Relaxed structures: Pm-3m LaPd3(100) on Pnma SrCaGe(001)

7 cells of LaPd3(100) on 3 of SrCaGe(001), with [012] along [1-10]; the film is strained by +1.2% and −3.7% in the plane and +1.4% along its normal. The learned potential PET-MAD placed the film on the substrate, for up to three pairs of terminations. DFT then relaxed up to 6 Å on each side of the interface, with the rest of the substrate held and the rest of the film rigid, and the same atoms of each slab alone.

The interface (30 Ca, 30 Ge, 21 La, 63 Pd and 30 Sr atoms), relaxed in r2SCAN+rVV10:
174
Lattice="4.9227 8.089 0 -9.8453 8.089 0 0 0 48" pbc="T T F"
Sr -1.229 3.718 7.106
Sr -6.151 11.807 7.106
Sr -1.229 11.807 7.106
Ca -8.62 7.097 7.922
Ca -3.697 7.097 7.922
Ca 1.225 7.097 7.922
Ge -8.616 10.056 7.94
Ge -3.693 10.056 7.94
Ge 1.229 10.056 7.94
Ca -1.231 1.132 9.406
Ca -6.154 9.221 9.406
Ca -1.231 9.221 9.406
Ge -6.159 6.144 9.542
Ge -1.236 6.144 9.542
Ge 3.687 6.144 9.542
Sr -3.693 3.943 10.338
Sr 1.23 3.943 10.338
Sr -3.693 12.032 10.338
Sr -8.614 7.968 11.61
Sr -3.691 7.968 11.61
Sr 1.231 7.968 11.61
Ge -1.231 2.159 12.296
Ge -6.153 10.248 12.296
Ge -1.231 10.248 12.296
Ca -6.153 5.239 12.586
Ca -1.231 5.239 12.586
Ca -6.153 13.328 12.586
Ca 1.231 2.85 13.94
Ca -3.692 10.939 13.94
Ca 1.231 10.939 13.94
Ge -3.692 5.931 14.23
Ge 1.231 5.93 14.23
Ge -3.692 14.02 14.23
Sr -6.153 8.263 14.895
Sr -1.231 8.263 14.895
Sr 3.692 8.263 14.895
Sr -1.231 4.219 16.189
Sr -6.153 12.308 16.189
Sr -1.231 12.308 16.189
Ge -8.615 9.975 16.854
Ge -3.692 9.975 16.854
Ge 1.231 9.975 16.854
Ca -3.692 6.894 17.144
Ca 1.231 6.894 17.144
Ca -3.692 14.983 17.144
Ca -1.231 1.195 18.497
Ca -6.153 9.284 18.497
Ca -1.231 9.284 18.497
Ge -6.153 6.203 18.788
Ge -1.231 6.203 18.788
Ge 3.692 6.203 18.788
Sr -3.692 3.87 19.453
Sr 1.231 3.87 19.453
Sr -3.692 11.959 19.453
Sr -8.615 7.915 20.747
Sr -3.692 7.915 20.747
Sr 1.231 7.915 20.747
Ge -1.231 2.159 21.412
Ge -6.153 10.248 21.412
Ge -1.231 10.248 21.412
Ca -6.153 5.239 21.702
Ca -1.231 5.239 21.702
Ca -6.153 13.328 21.702
Ca 1.231 2.85 23.055
Ca -3.692 10.939 23.055
Ca 1.231 10.939 23.055
Ge -3.692 5.931 23.346
Ge 1.231 5.93 23.346
Ge -3.692 14.02 23.346
Sr -6.125 8.28 24.023
Sr 3.651 8.262 23.978
Sr -1.247 8.187 24.076
Sr -1.277 4.248 25.21
Sr -6.16 12.103 25.329
Sr -1.204 12.162 25.252
Ge -3.646 9.844 25.753
Ge -8.585 9.91 25.893
Ge 1.27 9.925 25.9
Ca -3.725 14.903 26.238
Ca -3.93 7.059 26.619
Ca 1.39 7.096 26.685
Ca -1.122 1.243 27.702
Ca -1.164 9.117 27.749
Ge -1.411 5.997 27.814
Ge -6.365 5.669 28.009
Ca -6.798 8.872 28.194
Sr 1.163 4.11 28.407
Sr -3.765 11.417 28.359
Sr -3.652 3.792 28.521
Ge -5.683 14.325 28.458
Pd 0.116 6.914 29.505
Pd -2.987 7.213 29.454
Pd -3.295 14.02 29.63
Pd 2.595 7.573 29.838
Pd -9.449 8.242 29.858
Pd -6.028 12.369 29.943
Pd -5.539 6.878 30.018
Pd 0.495 9.488 30.131
Pd -1.258 12.096 30.088
Pd -0.719 2.546 30.206
Pd -1.617 4.973 30.187
Pd -2.264 9.581 30.33
Pd -5.099 9.693 30.323
Pd -7.814 10.352 30.419
La -5.462 14.497 32.022
La -4.536 5.231 32.124
La -1.222 7.563 32.125
La 0.919 4.24 32.185
La 2.336 9.904 32.192
Pd -3.985 8.111 32.297
La -6.862 8.526 32.283
La -3.387 11.155 32.262
Pd -2.561 13.862 32.341
Pd 1.583 7.047 32.38
Pd -0.533 10.526 32.43
Pd 0.232 1.216 32.453
Pd -6.184 11.532 32.498
Pd -1.866 4.652 32.783
Pd -3.711 3.474 34.446
Pd 2.676 5.276 34.385
Pd -0.086 5.907 34.435
Pd -2.973 6.495 34.437
Pd -5.752 6.928 34.389
Pd -8.607 7.497 34.396
Pd 3.371 8.107 34.363
Pd 0.55 8.734 34.4
Pd -2.257 9.305 34.376
Pd -5.063 9.818 34.427
Pd -7.888 10.433 34.423
Pd -1.556 12.209 34.419
Pd -4.391 12.794 34.383
Pd -0.816 2.857 34.477
Pd 0.206 1.2 36.521
La 0.909 4.088 36.507
Pd -1.904 4.667 36.521
La -4.717 5.244 36.507
Pd 1.612 6.978 36.521
La -1.201 7.555 36.507
Pd -4.014 8.133 36.521
La -6.827 8.71 36.507
La 2.315 9.866 36.507
Pd -0.497 10.445 36.521
La -3.311 11.021 36.507
Pd -6.123 11.6 36.521
Pd -2.607 13.911 36.521
La -5.421 14.488 36.507
Pd -0.845 2.934 38.649
Pd 2.671 5.245 38.649
Pd -2.955 6.401 38.649
Pd -8.581 7.556 38.649
Pd 0.562 8.712 38.649
Pd -5.064 9.867 38.649
Pd -1.548 12.178 38.649
Pd -3.656 3.515 38.674
Pd -0.14 5.826 38.674
Pd -5.766 6.981 38.674
Pd 3.376 8.137 38.674
Pd -2.25 9.293 38.674
Pd -7.876 10.448 38.674
Pd -4.36 12.759 38.674
Pd 0.212 1.201 40.514
Pd -1.897 4.668 40.514
Pd 1.619 6.979 40.514
Pd -4.007 8.134 40.514
Pd -0.491 10.445 40.514
Pd -6.117 11.601 40.514
Pd -2.601 13.912 40.514
La 0.912 4.09 40.909
La -4.713 5.245 40.909
La -1.197 7.556 40.909
La -6.823 8.712 40.909
La 2.319 9.868 40.909
La -3.307 11.023 40.909
La -5.417 14.49 40.909

The strained slab of Pm-3m LaPd3(100) alone (21 La and 63 Pd atoms), relaxed in r2SCAN+rVV10:
84
Lattice="4.9227 8.089 0 -9.8453 8.089 0 0 0 24" pbc="T T F"
Pd -0.547 2.214 6.604
Pd -3.431 6.892 6.622
Pd -5.659 11.979 6.626
Pd -3.356 13.308 6.578
Pd -1.606 4.788 6.686
Pd 0.596 6.504 6.662
Pd -6.145 6.778 6.709
Pd -8.952 7.866 6.693
Pd 2.923 7.94 6.72
Pd -5.031 9.303 6.691
Pd 0.413 9.314 6.747
Pd -7.705 10.306 6.727
Pd -1.092 11.764 6.72
Pd -2.287 9.31 6.765
La 0.919 4.157 8.405
La -5.462 14.41 8.546
La -4.656 5.192 8.571
La -1.204 7.506 8.627
La 2.314 9.963 8.628
La -3.399 11.057 8.596
La -6.863 8.637 8.791
Pd 0.191 1.191 9.012
Pd -4.014 8.129 9.01
Pd 1.649 7.019 9.066
Pd -0.543 10.428 9.06
Pd -6.224 11.554 9.135
Pd -2.584 13.892 9.054
Pd -1.903 4.655 9.245
Pd 3.369 8.126 10.935
Pd -2.281 9.278 10.945
Pd -4.389 12.75 10.938
Pd -0.841 2.882 10.981
Pd -3.707 3.486 10.979
Pd 2.647 5.248 10.965
Pd -0.107 5.831 10.957
Pd -2.986 6.434 10.989
Pd -5.77 6.932 10.956
Pd -8.625 7.518 10.968
Pd 0.541 8.715 10.979
Pd -5.076 9.836 10.991
Pd -7.937 10.439 10.963
Pd -1.573 12.16 10.968
Pd 0.189 1.185 13.047
La 0.892 4.073 13.033
Pd -1.92 4.652 13.047
La -4.734 5.229 13.033
Pd 1.596 6.963 13.047
La -1.218 7.54 13.033
Pd -4.03 8.118 13.047
La -6.844 8.695 13.033
La 2.298 9.851 13.033
Pd -0.514 10.43 13.047
La -3.327 11.006 13.033
Pd -6.14 11.585 13.047
Pd -2.624 13.896 13.047
La -5.437 14.473 13.033
Pd -0.861 2.919 15.175
Pd -3.673 3.5 15.2
Pd 2.655 5.23 15.175
Pd -0.157 5.811 15.2
Pd -2.971 6.386 15.175
Pd -5.783 6.966 15.2
Pd -8.597 7.541 15.175
Pd 3.359 8.122 15.2
Pd 0.545 8.697 15.175
Pd -2.266 9.278 15.2
Pd -5.081 9.852 15.175
Pd -7.892 10.433 15.2
Pd -1.565 12.163 15.175
Pd -4.376 12.744 15.2
Pd 0.196 1.186 17.039
Pd -1.914 4.653 17.039
Pd 1.602 6.964 17.039
Pd -4.024 8.119 17.039
Pd -0.507 10.431 17.039
Pd -6.133 11.586 17.039
Pd -2.617 13.897 17.039
La 0.896 4.075 17.435
La -4.73 5.23 17.435
La -1.214 7.542 17.435
La -6.84 8.697 17.435
La 2.302 9.853 17.435
La -3.323 11.008 17.435
La -5.433 14.475 17.435

The interface (30 Ca, 30 Ge, 21 La, 63 Pd and 30 Sr atoms), relaxed in r2SCAN+rVV10:
174
Lattice="4.9227 8.089 0 -9.8453 8.089 0 0 0 48" pbc="T T F"
Sr -1.229 3.718 6.959
Sr -6.151 11.807 6.959
Sr -1.229 11.807 6.959
Ca -8.62 7.097 7.776
Ca -3.697 7.097 7.776
Ca 1.225 7.097 7.776
Ge -8.616 10.056 7.793
Ge -3.693 10.056 7.793
Ge 1.229 10.056 7.793
Ca -1.231 1.132 9.26
Ca -6.154 9.221 9.26
Ca -1.231 9.221 9.26
Ge -6.159 6.144 9.395
Ge -1.236 6.144 9.395
Ge 3.687 6.144 9.395
Sr -3.693 3.943 10.192
Sr 1.23 3.943 10.192
Sr -3.693 12.032 10.192
Sr -8.614 7.968 11.463
Sr -3.691 7.968 11.463
Sr 1.231 7.968 11.463
Ge -1.231 2.159 12.15
Ge -6.153 10.248 12.15
Ge -1.231 10.248 12.15
Ca -6.153 5.239 12.44
Ca -1.231 5.239 12.44
Ca -6.153 13.328 12.44
Ca 1.231 2.85 13.793
Ca -3.692 10.939 13.793
Ca 1.231 10.939 13.793
Ge -3.692 5.931 14.083
Ge 1.231 5.93 14.083
Ge -3.692 14.02 14.083
Sr -6.153 8.263 14.748
Sr -1.231 8.263 14.748
Sr 3.692 8.263 14.748
Sr -1.231 4.219 16.043
Sr -6.153 12.308 16.043
Sr -1.231 12.308 16.043
Ge -8.615 9.975 16.708
Ge -3.692 9.975 16.708
Ge 1.231 9.975 16.708
Ca -3.692 6.894 16.998
Ca 1.231 6.894 16.998
Ca -3.692 14.983 16.998
Ca -1.231 1.195 18.351
Ca -6.153 9.284 18.351
Ca -1.231 9.284 18.351
Ge -6.153 6.203 18.641
Ge -1.231 6.203 18.641
Ge 3.692 6.203 18.641
Sr -3.692 3.87 19.306
Sr 1.231 3.87 19.306
Sr -3.692 11.959 19.306
Sr -8.615 7.915 20.601
Sr -3.692 7.915 20.601
Sr 1.231 7.915 20.601
Ge -1.231 2.159 21.265
Ge -6.153 10.248 21.265
Ge -1.231 10.248 21.265
Ca -6.153 5.239 21.556
Ca -1.231 5.239 21.556
Ca -6.153 13.328 21.556
Ca 1.231 2.85 22.909
Ca -3.692 10.939 22.909
Ca 1.231 10.939 22.909
Ge -3.692 5.931 23.199
Ge 1.231 5.93 23.199
Ge -3.692 14.02 23.199
Sr -6.156 8.286 23.838
Sr 3.723 8.276 23.821
Sr -1.248 8.223 23.915
Sr -1.192 4.195 24.952
Sr -1.213 12.239 25.138
Sr -6.119 12.3 25.17
Ge 1.199 9.896 25.708
Ge -8.673 9.954 25.766
Ge -3.782 9.977 25.837
Ca 1.285 6.983 26.034
Ca -3.762 7.014 26.164
Ca -3.663 15.053 26.19
Ge -1.205 6.14 27.328
Ca -1.295 1.114 27.502
Ca -1.236 9.061 27.627
Ca -6.405 9.251 27.633
Sr -3.517 3.982 27.897
Ge -6.037 5.98 27.911
Ge 3.733 6.219 27.905
Sr 1.124 4.219 28.119
Sr -3.681 12.091 28.18
La 1.396 7.912 30.318
La -1.9 5.769 30.403
Pd -4.85 6.222 30.45
Pd 4.217 7.372 30.425
La -7.705 6.885 30.468
La -4.149 9.042 30.546
Pd -6.953 9.737 30.647
La 0.038 2.141 30.726
Pd -2.753 2.763 30.677
Pd -1.329 8.644 30.732
La -0.688 11.498 30.694
La -6.275 12.592 30.7
Pd 0.769 5.042 31.104
Pd -3.489 11.997 31.15
Pd -3.809 4.566 32.627
Pd -3.144 7.337 32.629
Pd -5.927 7.946 32.649
Pd 3.216 9.045 32.632
Pd -1.087 3.873 32.741
Pd 2.549 6.339 32.71
Pd -0.322 6.926 32.717
Pd -8.73 8.52 32.694
Pd 0.463 9.7 32.68
Pd -1.655 13.295 32.717
Pd -4.547 13.9 32.73
Pd 1.828 3.232 32.81
Pd -2.387 10.152 32.793
Pd -5.264 10.735 32.774
Pd -2.773 2.764 34.803
Pd 0.756 5.076 34.787
La -2.053 5.651 34.836
Pd -4.864 6.223 34.825
La -0.646 11.436 34.834
Pd -3.46 12.008 34.776
La 0.028 2.169 34.869
La -7.678 6.811 34.883
Pd 4.269 7.391 34.859
La 1.452 7.971 34.859
Pd -1.352 8.535 34.871
La -4.17 9.083 34.869
Pd -6.984 9.676 34.865
La -6.269 12.59 34.859
Pd 1.809 3.337 36.932
Pd -1.003 3.916 36.931
Pd -3.817 4.493 36.932
Pd 2.513 6.227 36.931
Pd -0.301 6.804 36.932
Pd -3.113 7.383 36.931
Pd -5.926 7.96 36.932
Pd -8.738 8.538 36.931
Pd 3.216 9.115 36.932
Pd 0.404 9.694 36.931
Pd -2.41 10.271 36.932
Pd -5.222 10.849 36.931
Pd -1.706 13.16 36.931
Pd -4.52 13.737 36.932
Pd -2.76 2.761 39.017
Pd 0.756 5.072 39.017
Pd -4.87 6.228 39.017
Pd 4.272 7.383 39.017
Pd -1.353 8.539 39.017
Pd -6.979 9.694 39.017
Pd -3.463 12.006 39.017
La 0.054 2.182 39.115
La -2.056 5.649 39.115
La -7.681 6.805 39.115
La 1.461 7.96 39.115
La -4.165 9.116 39.115
La -0.649 11.427 39.115
La -6.275 12.582 39.115
Pd 1.81 3.338 41.066
Pd -1.001 3.917 41.079
Pd -3.816 4.494 41.066
Pd 2.515 6.228 41.079
Pd -0.3 6.805 41.066
Pd -3.111 7.384 41.079
Pd -5.926 7.961 41.066
Pd -8.737 8.539 41.079
Pd 3.216 9.116 41.066
Pd 0.405 9.695 41.079
Pd -2.409 10.272 41.066
Pd -5.221 10.851 41.079
Pd -1.705 13.162 41.079
Pd -4.519 13.739 41.066

The strained slab of Pm-3m LaPd3(100) alone (21 La and 63 Pd atoms), relaxed in r2SCAN+rVV10:
84
Lattice="4.9227 8.089 0 -9.8453 8.089 0 0 0 24" pbc="T T F"
La 0.062 2.18 6.698
La -2.046 5.648 6.698
La -7.672 6.803 6.698
La 1.469 7.958 6.699
La -4.157 9.114 6.698
La -0.639 11.426 6.698
La -6.266 12.58 6.699
Pd -2.747 2.76 7.11
Pd 0.768 5.07 7.11
Pd -4.857 6.226 7.11
Pd 4.285 7.382 7.11
Pd -1.342 8.537 7.11
Pd -6.967 9.693 7.11
Pd -3.451 12.004 7.11
Pd -0.99 3.915 8.946
Pd 2.527 6.226 8.945
Pd -3.099 7.382 8.946
Pd -8.725 8.537 8.946
Pd 0.417 9.693 8.945
Pd -5.209 10.848 8.946
Pd -1.693 13.16 8.945
Pd 1.823 3.337 8.969
Pd -3.803 4.492 8.969
Pd -0.287 6.804 8.969
Pd -5.912 7.959 8.969
Pd 3.23 9.115 8.969
Pd -2.396 10.27 8.969
Pd -4.506 13.737 8.969
La 0.065 2.181 11.089
Pd -2.748 2.759 11.067
Pd 0.768 5.07 11.067
La -2.045 5.648 11.089
Pd -4.858 6.226 11.067
La -7.671 6.803 11.089
Pd 4.284 7.381 11.067
La 1.471 7.959 11.089
Pd -1.341 8.537 11.067
La -4.154 9.114 11.089
Pd -6.968 9.693 11.067
La -0.639 11.425 11.089
Pd -3.451 12.004 11.067
La -6.265 12.581 11.089
Pd 1.823 3.337 13.167
Pd -0.989 3.915 13.166
Pd -3.803 4.492 13.167
Pd 2.527 6.227 13.166
Pd -0.287 6.804 13.167
Pd -3.099 7.382 13.166
Pd -5.913 7.959 13.167
Pd -8.725 8.538 13.166
Pd 3.229 9.115 13.167
Pd 0.417 9.693 13.166
Pd -2.397 10.27 13.167
Pd -5.209 10.849 13.166
Pd -1.693 13.16 13.166
Pd -4.506 13.737 13.167
La 0.068 2.182 15.35
Pd -2.746 2.761 15.252
Pd 0.77 5.072 15.252
La -2.042 5.649 15.35
Pd -4.856 6.227 15.252
La -7.668 6.804 15.35
Pd 4.286 7.383 15.252
La 1.474 7.96 15.35
Pd -1.34 8.539 15.252
La -4.152 9.115 15.35
Pd -6.966 9.694 15.252
La -0.636 11.427 15.35
Pd -3.45 12.005 15.252
La -6.261 12.582 15.35
Pd 1.823 3.338 17.302
Pd -0.988 3.917 17.314
Pd -3.802 4.494 17.302
Pd 2.528 6.228 17.314
Pd -0.286 6.805 17.302
Pd -3.097 7.383 17.314
Pd -5.912 7.96 17.302
Pd -8.723 8.539 17.314
Pd 3.23 9.116 17.302
Pd 0.419 9.695 17.314
Pd -2.396 10.271 17.302
Pd -5.207 10.85 17.314
Pd -1.691 13.161 17.314
Pd -4.506 13.738 17.302
